Relaxed structures from a DFT study of these cases:
- Hf in place of one Al atom in the top plane of the Al/Ni-terminated NiAl(110) surface
- Hf in place of one Al atom 2.1 Å below the Al/Ni-terminated NiAl(110) surface
- Hf in place of one Al atom 4.2 Å below the Al/Ni-terminated NiAl(110) surface

They can include metastable forms, forms that only their symmetry keeps from distorting, and reference structures, such as a clean host or a free molecule. Many lattices were held, and may come from another functional. Learned potentials proposed many of the starting structures, and made any amorphous part.

A slab (35 Al, 1 Hf and 36 Ni atoms), relaxed in rev-vdW-DF2 with the first 24 atoms held:
72
Lattice="8.6358 0 0 -2.8786 8.1419 0 0 0 23.7" pbc="T T F"
Ni 0 0 5.5
Al 6.237 0.678 5.5
Ni 3.838 1.357 5.5
Al 1.439 2.035 5.5
Ni -0.96 2.714 5.5
Al 5.277 3.392 5.5
Ni 2.879 4.071 5.5
Al 0.48 4.75 5.5
Ni -1.919 5.428 5.5
Al 4.318 6.106 5.5
Ni 1.919 6.785 5.5
Al -0.48 7.463 5.5
Al 4.318 0 7.535
Ni 1.919 0.678 7.535
Al -0.48 1.357 7.535
Ni 5.757 2.035 7.535
Al 3.358 2.714 7.535
Ni 0.959 3.392 7.535
Al -1.439 4.071 7.535
Ni 4.798 4.75 7.535
Al 2.399 5.428 7.535
Ni 0 6.106 7.535
Al -2.399 6.785 7.535
Ni 3.838 7.463 7.535
Ni 0.007 0.002 9.56
Al 6.236 0.673 9.567
Ni 3.838 1.357 9.571
Al 1.441 2.041 9.567
Ni 7.671 2.713 9.56
Al 5.274 3.394 9.568
Ni 2.88 4.08 9.57
Al 0.479 4.747 9.568
Ni -1.919 5.428 9.56
Al 4.319 6.109 9.568
Ni 1.918 6.776 9.57
Al -0.476 7.462 9.568
Ni 1.922 0.684 11.597
Al -0.479 1.357 11.596
Ni 5.756 2.031 11.597
Al 3.356 2.725 11.604
Ni 0.95 3.399 11.608
Al 7.194 4.071 11.603
Ni 4.794 4.763 11.604
Al 2.4 5.428 11.628
Ni 0.005 6.093 11.604
Al -2.394 6.785 11.603
Ni 3.849 7.457 11.608
Al 1.443 8.132 11.604
Ni 0.003 0.014 13.629
Al 6.226 0.68 13.622
Ni 3.838 1.357 13.613
Al 1.451 2.035 13.622
Ni 7.675 2.7 13.629
Al 5.277 3.39 13.618
Ni -1.918 5.428 13.621
Al -0.478 7.467 13.618
Ni 2.87 4.096 13.693
Al 0.475 4.747 13.672
Al 4.324 6.11 13.672
Ni 1.929 6.76 13.693
Ni 1.894 0.655 15.559
Ni 5.784 2.06 15.559
Ni 0.97 3.315 15.573
Ni 4.857 4.682 15.575
Ni -0.058 6.176 15.576
Ni 3.829 7.543 15.573
Al 4.304 0.052 15.775
Al -0.479 1.358 15.797
Al 3.373 2.664 15.775
Al -1.381 4.083 15.783
Al 6.179 6.775 15.783
Hf 2.4 5.429 15.939

A slab (35 Al, 1 Hf and 36 Ni atoms), relaxed in rev-vdW-DF2 with the first 24 atoms held:
72
Lattice="8.6358 0 0 -2.8786 8.1419 0 0 0 23.7" pbc="T T F"
Ni 0 0 5.5
Al 6.237 0.678 5.5
Ni 3.838 1.357 5.5
Al 1.439 2.035 5.5
Ni -0.96 2.714 5.5
Al 5.277 3.392 5.5
Ni 2.879 4.071 5.5
Al 0.48 4.75 5.5
Ni -1.919 5.428 5.5
Al 4.318 6.106 5.5
Ni 1.919 6.785 5.5
Al -0.48 7.463 5.5
Al 4.318 0 7.535
Ni 1.919 0.678 7.535
Al -0.48 1.357 7.535
Ni 5.757 2.035 7.535
Al 3.358 2.714 7.535
Ni 0.959 3.392 7.535
Al -1.439 4.071 7.535
Ni 4.798 4.75 7.535
Al 2.399 5.428 7.535
Ni 0 6.106 7.535
Al -2.399 6.785 7.535
Ni 3.838 7.463 7.535
Ni 0.005 0.002 9.564
Al 6.239 0.67 9.56
Ni 3.837 1.35 9.561
Al 1.442 2.039 9.569
Ni 7.676 2.707 9.563
Al 5.277 3.392 9.582
Ni 2.879 4.078 9.563
Al 0.476 4.746 9.569
Ni -1.918 5.435 9.561
Al 4.316 6.115 9.56
Ni 1.913 6.783 9.564
Al -0.48 7.463 9.565
Ni 1.912 0.67 11.6
Al -0.478 1.354 11.608
Ni 5.767 1.999 11.599
Al 3.351 2.711 11.6
Ni 0.959 3.392 11.602
Al -1.432 4.074 11.6
Ni 4.788 4.786 11.599
Al 2.397 5.431 11.608
Ni 0.007 6.115 11.6
Al 6.233 6.789 11.607
Ni 3.838 7.463 11.61
Al 1.443 8.139 11.607
Ni 0.018 0.011 13.642
Ni 3.827 1.293 13.643
Ni -0.895 2.677 13.647
Ni 2.814 4.109 13.647
Ni -1.908 5.492 13.643
Ni 1.901 6.775 13.642
Al 6.253 0.64 13.689
Al 1.476 2.032 13.652
Al 0.443 4.754 13.652
Al 4.302 6.145 13.689
Al -0.48 7.464 13.65
Hf 5.277 3.393 13.754
Ni 1.924 0.671 15.593
Ni 0.96 3.393 15.586
Ni -0.005 6.114 15.593
Ni 3.838 7.464 15.646
Ni 5.79 1.972 15.733
Ni 4.765 4.813 15.733
Al -0.451 1.35 15.814
Al 2.37 5.437 15.814
Al -2.394 6.799 15.81
Al 1.434 8.129 15.81
Al 3.324 2.695 15.852
Al -1.405 4.091 15.852

A slab (35 Al, 1 Hf and 36 Ni atoms), relaxed in rev-vdW-DF2 with the first 24 atoms held:
72
Lattice="8.6358 0 0 -2.8786 8.1419 0 0 0 23.7" pbc="T T F"
Ni 0 0 5.5
Al 6.237 0.678 5.5
Ni 3.838 1.357 5.5
Al 1.439 2.035 5.5
Ni -0.96 2.714 5.5
Al 5.277 3.392 5.5
Ni 2.879 4.071 5.5
Al 0.48 4.75 5.5
Ni -1.919 5.428 5.5
Al 4.318 6.106 5.5
Ni 1.919 6.785 5.5
Al -0.48 7.463 5.5
Al 4.318 0 7.535
Ni 1.919 0.678 7.535
Al -0.48 1.357 7.535
Ni 5.757 2.035 7.535
Al 3.358 2.714 7.535
Ni 0.959 3.392 7.535
Al -1.439 4.071 7.535
Ni 4.798 4.75 7.535
Al 2.399 5.428 7.535
Ni 0 6.106 7.535
Al -2.399 6.785 7.535
Ni 3.838 7.463 7.535
Ni 3.839 1.337 9.542
Ni 2.877 4.091 9.542
Al 6.236 0.678 9.584
Al 1.418 2.028 9.565
Ni -0.96 2.714 9.571
Al 5.299 3.4 9.565
Al 0.481 4.749 9.584
Ni -1.912 5.444 9.568
Al 4.312 6.105 9.584
Ni 1.919 6.785 9.562
Al -0.474 7.465 9.584
Ni 5.75 8.126 9.568
Ni 1.888 0.627 11.646
Al -0.456 1.35 11.628
Ni 5.822 2.02 11.647
Ni 0.894 3.408 11.647
Al 7.172 4.078 11.628
Ni 4.829 4.801 11.646
Al 2.382 5.469 11.634
Ni -0.022 6.099 11.635
Al -2.399 6.785 11.627
Ni 3.86 7.471 11.635
Al 1.456 8.102 11.635
Hf 3.358 2.714 11.67
Al 6.245 0.675 13.688
Ni 3.857 1.312 13.748
Al 1.416 2.026 13.736
Ni -0.96 2.714 13.662
Al 5.301 3.402 13.736
Ni 2.86 4.116 13.748
Al 0.471 4.753 13.688
Ni -1.918 5.443 13.673
Al 4.314 6.11 13.689
Ni 1.919 6.785 13.694
Al -0.476 7.459 13.689
Ni 5.756 8.127 13.673
Ni 1.925 0.657 15.642
Ni 5.766 2.014 15.64
Ni 0.951 3.414 15.64
Ni 4.791 4.771 15.641
Ni -0.008 6.104 15.623
Ni 3.846 7.466 15.623
Al -0.475 1.362 15.824
Al 3.358 2.714 15.836
Al 7.191 4.067 15.824
Al -2.399 6.785 15.836
Al 2.39 5.454 15.876
Al 1.448 8.116 15.876
